Relaxed structures from a DFT study of Co substituting for Al at the Σ3 (111)[1-10] symmetric tilt grain boundary in CsCl-type RuAl

They can include metastable forms and reference structures, such as a clean host or a free molecule. Learned potentials proposed many of the starting structures, and made any amorphous part.

A periodic cell (Al55CoRu56, net moment 2.7 μB), relaxed in r2SCAN with the first 20 atoms held:
112
Lattice="8.4373 0 0 4.2186 7.3069 0 0 0 24.9677" pbc="T T T"
Al 4.219 1.218 0
Al 8.437 1.218 0
Al 6.328 4.871 0
Al 10.547 4.871 0
Ru 2.109 0 1.16
Ru 6.328 0 1.16
Ru 4.219 3.653 1.16
Ru 8.437 3.653 1.16
Al 2.109 2.436 1.958
Al 6.328 2.436 1.958
Al 4.219 6.089 1.958
Al 8.437 6.089 1.958
Al 2.109 2.436 23.01
Al 6.328 2.436 23.01
Al 4.219 6.089 23.01
Al 8.437 6.089 23.01
Ru 2.109 0 23.808
Ru 6.328 0 23.808
Ru 4.219 3.653 23.808
Ru 8.437 3.653 23.808
Ru 4.219 1.217 2.616
Ru 8.437 1.217 2.617
Ru 6.328 4.87 2.617
Ru 10.547 4.87 2.616
Al 10.547 7.305 3.749
Al 4.219 3.652 3.751
Al 8.437 3.652 3.751
Al 6.328 7.305 3.751
Ru 2.11 2.434 4.489
Ru 6.328 2.434 4.492
Ru 4.218 6.088 4.492
Ru 8.438 6.088 4.492
Al 4.219 1.217 5.361
Al 8.438 1.218 5.361
Al 6.328 4.871 5.358
Al 10.547 4.87 5.361
Ru 6.328 0 6.24
Ru 4.221 3.654 6.241
Ru 8.436 3.654 6.241
Ru 6.328 7.305 6.241
Al 2.11 2.437 7.113
Al 6.329 2.436 7.124
Al 4.219 6.091 7.124
Al 8.438 6.091 7.124
Ru 4.22 1.22 7.986
Ru 8.437 1.22 7.986
Ru 6.329 4.873 7.989
Ru 10.547 4.875 7.986
Al 6.329 0.003 8.736
Al 4.223 3.658 8.738
Al 8.434 3.658 8.738
Al 6.329 7.304 8.737
Ru 2.111 2.436 9.826
Ru 6.329 2.45 9.862
Ru 4.23 6.085 9.862
Ru 8.427 6.084 9.861
Al 4.225 1.216 10.527
Al 8.433 1.216 10.527
Al 6.329 4.873 10.548
Al 10.547 4.877 10.527
Ru 6.329 -0.001 11.334
Ru 2.11 0.057 11.33
Ru 4.17 3.626 11.33
Ru 8.488 3.625 11.331
Co 2.108 2.439 12.504
Al 6.328 2.469 12.475
Al 4.247 6.074 12.476
Al 8.409 6.075 12.475
Ru 2.108 0.024 13.646
Ru 6.326 0 13.641
Ru 4.197 3.641 13.646
Ru 8.457 3.642 13.646
Al 4.209 1.223 14.434
Al 8.444 1.223 14.433
Al 6.327 4.872 14.434
Al 10.546 4.862 14.434
Ru 2.108 2.436 15.14
Ru 6.327 2.439 15.097
Ru 4.219 6.089 15.098
Ru 8.435 6.089 15.098
Al 6.327 0.003 16.235
Al 4.22 3.657 16.234
Al 8.434 3.657 16.234
Al 6.327 7.306 16.234
Ru 4.219 1.219 16.979
Ru 8.435 1.219 16.978
Ru 6.327 4.873 16.977
Ru 10.546 4.875 16.978
Al 6.327 2.436 17.843
Al 4.218 6.09 17.844
Al 8.437 6.09 17.843
Al 2.109 2.437 17.854
Ru 6.327 0 18.728
Ru 4.22 3.654 18.727
Ru 8.435 3.654 18.727
Ru 6.328 7.305 18.727
Al 4.218 1.217 19.607
Al 8.438 1.217 19.606
Al 6.327 4.87 19.608
Al 10.546 4.87 19.606
Ru 2.109 2.434 20.479
Ru 6.328 2.433 20.477
Ru 4.218 6.088 20.477
Ru 8.438 6.088 20.477
Al 4.218 3.652 21.217
Al 8.437 3.652 21.217
Al 6.328 7.305 21.217
Al 10.546 7.305 21.218
Ru 4.219 1.217 22.352
Ru 8.437 1.217 22.352
Ru 6.328 4.87 22.351
Ru 10.546 4.87 22.352

A periodic cell (Al55CoRu56, net moment 3.2 μB), relaxed in r2SCAN with the first 20 atoms held:
112
Lattice="8.4373 0 0 4.2186 7.3069 0 0 0 24.9677" pbc="T T T"
Al 4.219 1.218 0
Al 8.437 1.218 0
Al 6.328 4.871 0
Al 10.547 4.871 0
Ru 2.109 0 1.16
Ru 6.328 0 1.16
Ru 4.219 3.653 1.16
Ru 8.437 3.653 1.16
Al 2.109 2.436 1.958
Al 6.328 2.436 1.958
Al 4.219 6.089 1.958
Al 8.437 6.089 1.958
Al 2.109 2.436 23.01
Al 6.328 2.436 23.01
Al 4.219 6.089 23.01
Al 8.437 6.089 23.01
Ru 2.109 0 23.808
Ru 6.328 0 23.808
Ru 4.219 3.653 23.808
Ru 8.437 3.653 23.808
Ru 4.219 1.217 2.615
Ru 8.437 1.216 2.617
Ru 6.327 4.871 2.617
Ru 10.548 4.872 2.617
Al 4.219 3.653 3.753
Al 8.438 3.652 3.751
Al 6.328 7.306 3.753
Al 10.547 7.306 3.753
Ru 2.108 2.435 4.49
Ru 6.33 2.435 4.49
Ru 4.219 6.088 4.495
Ru 8.438 6.086 4.491
Al 4.219 1.218 5.347
Al 8.438 1.215 5.367
Al 6.326 4.872 5.367
Al 10.549 4.872 5.367
Ru 2.116 0.004 6.248
Ru 6.322 0.004 6.248
Ru 4.219 3.646 6.248
Ru 8.438 3.654 6.243
Al 2.108 2.438 7.121
Al 6.33 2.438 7.121
Al 4.219 6.091 7.122
Al 8.438 6.088 7.121
Ru 4.219 1.219 8.002
Ru 8.438 1.225 8.002
Ru 6.332 4.871 8.001
Ru 10.543 4.871 8.001
Al 4.219 3.663 8.736
Al 8.437 3.656 8.742
Al 6.321 7.305 8.736
Al 10.554 7.305 8.736
Ru 2.124 2.429 9.859
Ru 6.314 2.429 9.86
Ru 4.219 6.09 9.868
Ru 8.438 6.106 9.859
Co 4.219 1.219 10.541
Al 8.438 1.213 10.536
Al 6.325 4.874 10.535
Al 10.55 4.874 10.535
Ru 2.148 0.021 11.319
Ru 6.291 0.021 11.32
Ru 4.219 3.611 11.319
Ru 8.438 3.652 11.324
Al 2.111 2.436 12.479
Al 6.327 2.436 12.479
Al 4.219 6.091 12.456
Al 8.437 6.09 12.479
Ru 4.218 3.658 13.638
Ru 6.324 7.303 13.639
Ru 10.55 7.303 13.639
Ru 8.437 3.652 13.654
Al 4.218 1.218 14.428
Al 8.437 1.218 14.439
Al 6.329 4.87 14.439
Al 10.545 4.87 14.439
Ru 2.111 2.435 15.097
Ru 6.325 2.435 15.096
Ru 4.218 6.089 15.085
Ru 8.437 6.092 15.097
Al 2.11 0.002 16.232
Al 6.327 0.002 16.232
Al 4.218 3.655 16.232
Al 8.437 3.655 16.237
Ru 4.219 1.219 16.971
Ru 8.437 1.218 16.971
Ru 6.327 4.873 16.971
Ru 10.547 4.873 16.972
Al 2.109 2.437 17.844
Al 6.328 2.436 17.844
Al 4.218 6.09 17.842
Al 8.437 6.09 17.844
Ru 2.109 0 18.724
Ru 6.328 0 18.724
Ru 4.218 3.654 18.724
Ru 8.437 3.654 18.726
Al 4.219 1.217 19.604
Al 8.437 1.217 19.604
Al 6.328 4.871 19.605
Al 10.546 4.87 19.605
Ru 2.109 2.434 20.477
Ru 6.328 2.434 20.477
Ru 4.218 6.088 20.476
Ru 8.437 6.088 20.477
Al 4.218 3.652 21.215
Al 8.437 3.652 21.216
Al 6.328 7.305 21.215
Al 10.546 7.305 21.215
Ru 4.218 1.217 22.353
Ru 8.437 1.216 22.353
Ru 6.328 4.871 22.353
Ru 10.547 4.871 22.353

A slab (Al55CoRu56, net moment 12.5 μB), relaxed in r2SCAN with the first 20 atoms held:
112
Lattice="8.4373 0 0 4.2186 7.3069 0 0 0 36.33" pbc="T T F"
Al 2.105 2.441 15.773
Al 6.323 2.441 15.773
Al 4.214 6.095 15.773
Al 8.433 6.095 15.773
Ru 2.105 0.006 16.574
Ru 6.323 0.006 16.574
Ru 4.214 3.659 16.574
Ru 8.433 3.659 16.574
Al 4.214 1.224 17.731
Al 8.433 1.224 17.731
Al 6.323 4.877 17.731
Al 10.542 4.877 17.731
Ru 2.105 0.006 18.892
Ru 6.323 0.006 18.892
Ru 4.214 3.659 18.892
Ru 8.433 3.659 18.892
Al 2.105 2.441 19.678
Al 6.323 2.441 19.678
Al 4.214 6.095 19.678
Al 8.433 6.095 19.678
Ru 4.341 3.736 6.498
Ru 8.312 3.735 6.497
Ru 6.323 7.174 6.498
Ru 6.322 0.01 6.558
Al 4.149 1.266 7.196
Al 8.498 1.264 7.196
Al 10.545 4.804 7.199
Co 6.327 4.881 7.335
Ru 6.324 2.429 7.882
Ru 4.202 6.107 7.882
Ru 8.45 6.108 7.881
Ru 2.106 2.444 7.955
Al 2.106 0.029 8.969
Al 6.326 0.009 9.004
Al 4.197 3.654 8.969
Al 8.451 3.654 8.968
Ru 4.222 1.224 9.755
Ru 8.429 1.224 9.756
Ru 6.324 4.881 9.768
Ru 10.543 4.887 9.757
Al 2.106 2.444 10.612
Al 6.325 2.438 10.62
Al 4.21 6.101 10.62
Al 8.439 6.101 10.62
Ru 6.324 0.008 11.493
Ru 4.224 3.667 11.476
Ru 8.424 3.667 11.476
Ru 6.324 7.304 11.476
Al 4.212 1.228 12.378
Al 8.437 1.228 12.378
Al 6.324 4.88 12.409
Al 10.543 4.875 12.379
Ru 2.105 2.443 13.235
Ru 6.324 2.441 13.243
Ru 4.212 6.098 13.243
Ru 8.436 6.098 13.243
Al 2.105 0.009 13.977
Al 6.324 0.007 13.986
Al 4.213 3.66 13.977
Al 8.435 3.66 13.977
Ru 4.213 1.226 15.11
Ru 8.434 1.226 15.111
Ru 6.324 4.878 15.114
Ru 10.542 4.876 15.111
Ru 4.214 1.224 20.355
Ru 8.433 1.224 20.355
Ru 6.324 4.877 20.354
Ru 10.542 4.877 20.355
Al 2.105 0.005 21.484
Al 6.324 0.005 21.483
Al 4.214 3.659 21.484
Al 8.433 3.659 21.484
Ru 2.105 2.441 22.214
Ru 6.324 2.441 22.214
Ru 4.214 6.095 22.214
Ru 8.433 6.095 22.214
Al 4.214 1.224 23.08
Al 8.433 1.224 23.08
Al 6.324 4.877 23.08
Al 10.542 4.877 23.08
Ru 2.105 0.006 23.98
Ru 6.324 0.006 23.98
Ru 4.214 3.659 23.98
Ru 8.433 3.659 23.98
Al 2.105 2.441 24.809
Al 6.324 2.441 24.809
Al 4.214 6.095 24.809
Al 8.433 6.095 24.809
Ru 4.214 1.222 25.696
Ru 8.433 1.222 25.696
Ru 6.324 4.876 25.696
Ru 10.542 4.876 25.696
Al 2.105 0.004 26.571
Al 6.324 0.004 26.571
Al 4.214 3.658 26.571
Al 8.433 3.658 26.571
Ru 2.105 2.44 27.387
Ru 6.324 2.44 27.387
Ru 4.214 6.093 27.387
Ru 8.433 6.093 27.387
Al 4.214 1.222 28.251
Al 8.433 1.222 28.251
Al 6.324 4.876 28.251
Al 10.542 4.876 28.251
Ru 2.105 0.004 29.178
Ru 6.324 0.004 29.178
Ru 4.214 3.658 29.178
Ru 8.433 3.658 29.178
Al 2.105 2.438 29.837
Al 6.324 2.438 29.837
Al 4.214 6.092 29.837
Al 8.433 6.092 29.837

A slab (Al55CoRu56, net moment 11.9 μB), relaxed in r2SCAN with the first 20 atoms held:
112
Lattice="8.4373 0 0 4.2186 7.3069 0 0 0 36.33" pbc="T T F"
Al 2.105 2.441 15.773
Al 6.323 2.441 15.773
Al 4.214 6.095 15.773
Al 8.433 6.095 15.773
Ru 2.105 0.006 16.574
Ru 6.323 0.006 16.574
Ru 4.214 3.659 16.574
Ru 8.433 3.659 16.574
Al 4.214 1.224 17.731
Al 8.433 1.224 17.731
Al 6.323 4.877 17.731
Al 10.542 4.877 17.731
Ru 2.105 0.006 18.892
Ru 6.323 0.006 18.892
Ru 4.214 3.659 18.892
Ru 8.433 3.659 18.892
Al 2.105 2.441 19.678
Al 6.323 2.441 19.678
Al 4.214 6.095 19.678
Al 8.433 6.095 19.678
Ru 2.106 0.006 6.544
Ru 8.551 3.574 6.497
Ru 4.23 3.805 6.496
Ru 10.406 7.256 6.496
Al 8.323 1.149 7.214
Al 4.203 1.356 7.215
Al 6.441 4.82 7.217
Al 10.542 4.879 7.242
Ru 2.024 2.421 7.918
Ru 4.272 6.037 7.918
Ru 8.453 6.176 7.918
Ru 6.322 2.442 8.006
Co 2.104 0.007 8.951
Al 6.359 0.021 8.977
Al 4.208 3.623 8.977
Al 8.401 3.684 8.978
Ru 4.187 1.2 9.769
Ru 8.467 1.214 9.77
Ru 6.315 4.914 9.771
Ru 10.541 4.878 9.759
Al 6.323 2.442 10.626
Al 2.108 2.461 10.626
Al 4.195 6.09 10.626
Al 8.447 6.084 10.627
Ru 2.104 0.006 11.447
Ru 6.324 0.015 11.482
Ru 4.221 3.654 11.481
Ru 8.425 3.656 11.482
Al 4.216 1.226 12.39
Al 8.43 1.225 12.39
Al 6.324 4.875 12.391
Al 10.542 4.878 12.383
Ru 2.104 2.435 13.239
Ru 6.323 2.442 13.246
Ru 4.221 6.098 13.239
Ru 8.427 6.1 13.239
Al 2.105 0.006 13.982
Al 6.324 0.002 13.978
Al 4.21 3.661 13.978
Al 8.435 3.662 13.978
Ru 4.214 1.223 15.113
Ru 8.434 1.224 15.114
Ru 6.323 4.878 15.114
Ru 10.542 4.877 15.106
Ru 4.214 1.224 20.354
Ru 8.433 1.224 20.354
Ru 6.324 4.877 20.354
Ru 10.542 4.877 20.354
Al 2.105 0.005 21.484
Al 6.324 0.005 21.484
Al 4.214 3.659 21.484
Al 8.433 3.659 21.484
Ru 2.105 2.441 22.214
Ru 6.323 2.441 22.214
Ru 4.214 6.095 22.214
Ru 8.433 6.095 22.214
Al 4.214 1.224 23.081
Al 8.433 1.224 23.08
Al 6.324 4.877 23.08
Al 10.542 4.877 23.08
Ru 2.105 0.006 23.98
Ru 6.324 0.006 23.98
Ru 4.214 3.659 23.98
Ru 8.433 3.659 23.981
Al 2.105 2.441 24.809
Al 6.324 2.441 24.809
Al 4.214 6.094 24.809
Al 8.433 6.094 24.809
Ru 4.214 1.222 25.696
Ru 8.433 1.222 25.696
Ru 6.324 4.876 25.696
Ru 10.542 4.876 25.696
Al 2.105 0.004 26.571
Al 6.324 0.004 26.571
Al 4.214 3.658 26.571
Al 8.433 3.658 26.571
Ru 2.105 2.44 27.387
Ru 6.324 2.439 27.387
Ru 4.214 6.093 27.387
Ru 8.433 6.093 27.387
Al 4.214 1.222 28.251
Al 8.433 1.222 28.251
Al 6.324 4.876 28.251
Al 10.542 4.876 28.251
Ru 2.105 0.004 29.178
Ru 6.324 0.004 29.178
Ru 4.214 3.658 29.178
Ru 8.433 3.658 29.178
Al 2.105 2.438 29.837
Al 6.324 2.438 29.837
Al 4.214 6.092 29.837
Al 8.433 6.092 29.837

A slab (Al55CoRu56, net moment 13.2 μB), relaxed in r2SCAN with the first 20 atoms held:
112
Lattice="8.4373 0 0 4.2186 7.3069 0 0 0 36.33" pbc="T T F"
Al 2.105 2.441 15.773
Al 6.323 2.441 15.773
Al 4.214 6.095 15.773
Al 8.433 6.095 15.773
Ru 2.105 0.006 16.574
Ru 6.323 0.006 16.574
Ru 4.214 3.659 16.574
Ru 8.433 3.659 16.574
Al 4.214 1.224 17.731
Al 8.433 1.224 17.731
Al 6.323 4.877 17.731
Al 10.542 4.877 17.731
Ru 2.105 0.006 18.892
Ru 6.323 0.006 18.892
Ru 4.214 3.659 18.892
Ru 8.433 3.659 18.892
Al 2.105 2.441 19.678
Al 6.323 2.441 19.678
Al 4.214 6.095 19.678
Al 8.433 6.095 19.678
Ru 4.049 3.621 6.491
Ru 8.268 3.621 6.49
Ru 6.489 7.275 6.491
Ru 10.707 7.274 6.49
Al 4.371 1.216 7.216
Al 8.588 1.216 7.217
Al 6.168 4.87 7.216
Al 10.386 4.869 7.216
Ru 2.209 2.453 7.918
Ru 6.428 2.453 7.918
Ru 4.11 6.106 7.918
Ru 8.328 6.107 7.918
Al 2.059 0.011 8.977
Al 6.278 0.011 8.976
Al 4.26 3.664 8.977
Al 8.478 3.665 8.976
Ru 4.206 1.227 9.762
Ru 8.425 1.227 9.763
Ru 6.332 4.88 9.763
Ru 10.55 4.88 9.763
Al 2.102 2.443 10.619
Al 6.321 2.443 10.619
Al 4.217 6.097 10.619
Al 8.436 6.097 10.619
Ru 2.104 0.006 11.483
Ru 6.322 0.006 11.483
Ru 4.215 3.659 11.483
Ru 8.434 3.659 11.483
Al 4.215 1.224 12.383
Al 8.434 1.224 12.384
Al 6.323 4.878 12.384
Al 10.541 4.878 12.384
Ru 2.107 2.442 13.242
Ru 6.326 2.442 13.242
Ru 4.212 6.095 13.242
Ru 8.431 6.095 13.242
Al 2.103 0.006 13.98
Al 6.322 0.006 13.98
Al 4.216 3.66 13.98
Al 8.434 3.66 13.98
Ru 4.213 1.224 15.11
Ru 8.432 1.224 15.111
Ru 6.324 4.878 15.111
Ru 10.543 4.877 15.111
Ru 4.214 1.224 20.355
Ru 8.433 1.225 20.352
Ru 6.324 4.877 20.352
Ru 10.541 4.877 20.352
Al 2.105 0.005 21.483
Al 6.324 0.005 21.483
Al 4.214 3.659 21.483
Al 8.433 3.659 21.485
Ru 2.106 2.441 22.214
Ru 6.323 2.441 22.214
Ru 4.214 6.095 22.215
Ru 8.433 6.096 22.215
Al 4.214 1.224 23.094
Al 8.433 1.222 23.081
Al 6.322 4.878 23.081
Al 10.544 4.878 23.081
Ru 2.111 0.009 23.98
Ru 6.317 0.009 23.98
Ru 4.214 3.652 23.98
Ru 8.433 3.659 23.982
Al 2.115 2.435 24.805
Al 6.314 2.435 24.805
Al 4.214 6.095 24.8
Al 8.433 6.106 24.805
Ru 8.433 1.242 25.697
Ru 6.339 4.867 25.696
Ru 10.527 4.867 25.696
Ru 4.214 1.223 25.797
Al 4.215 3.677 26.548
Al 6.307 7.302 26.548
Al 10.559 7.302 26.549
Al 8.433 3.659 26.586
Ru 2.115 2.434 27.379
Ru 6.314 2.434 27.38
Ru 4.214 6.093 27.377
Ru 8.433 6.105 27.379
Al 8.433 1.24 28.246
Al 6.339 4.868 28.246
Al 10.527 4.868 28.246
Co 4.215 1.222 28.381
Ru 2.103 0.004 29.109
Ru 6.326 0.004 29.109
Ru 4.214 3.66 29.107
Ru 8.433 3.658 29.209
Al 2.156 2.41 29.84
Al 6.273 2.411 29.84
Al 4.215 6.09 29.815
Al 8.433 6.151 29.84
